Relaxed surfaces of GeO2 (P42/mnm)

Miller indices refer to the conventional cell with roughly a = 4.4 Å, c = 2.9 Å. A slab's termination, or an adsorbate's site, needn't be the most stable one. Unless it was free, the lattice is the bulk crystal's, which may come from another functional.

A (110) slab with H2O added as an adsorbate (Ge12H2O25), relaxed in r2SCAN with the first 22 atoms held:
39
Lattice="5.7399 0 0 0 6.2377 0 0 0 22.5578" pbc="T T F"
O 0 0 5.687
O 2.87 0 5.687
Ge 1.435 0 6.76
Ge 4.305 0 6.76
O 1.435 1.964 6.761
O 4.305 1.964 6.761
O 1.435 4.274 6.761
O 4.305 4.274 6.761
Ge 0 3.119 7.018
Ge 2.87 3.119 7.018
O 0 0 8.132
O 2.87 0 8.132
O 0 3.119 8.823
O 2.87 3.119 8.823
Ge 0 0 10.029
Ge 2.87 0 10.029
O 1.435 1.246 10.029
O 4.305 1.246 10.029
Ge 1.435 3.119 10.029
Ge 4.305 3.119 10.029
O 1.435 4.992 10.029
O 4.305 4.992 10.029
O 2.869 3.159 11.202
O 0.002 3.136 11.26
O 2.868 6.163 11.918
O 0.001 6.186 11.951
Ge 2.873 3.12 12.984
O 1.484 1.923 13.131
O 4.259 1.922 13.126
Ge 5.735 3.071 13.159
O 4.297 4.265 13.327
Ge 1.451 6.226 13.252
Ge 4.285 6.222 13.255
O 1.44 4.257 13.363
O 2.867 0.02 14.37
O 5.738 0.119 14.387
H 5.713 1.546 15.022
O 5.661 2.582 15.124
H 0.688 2.877 15.63
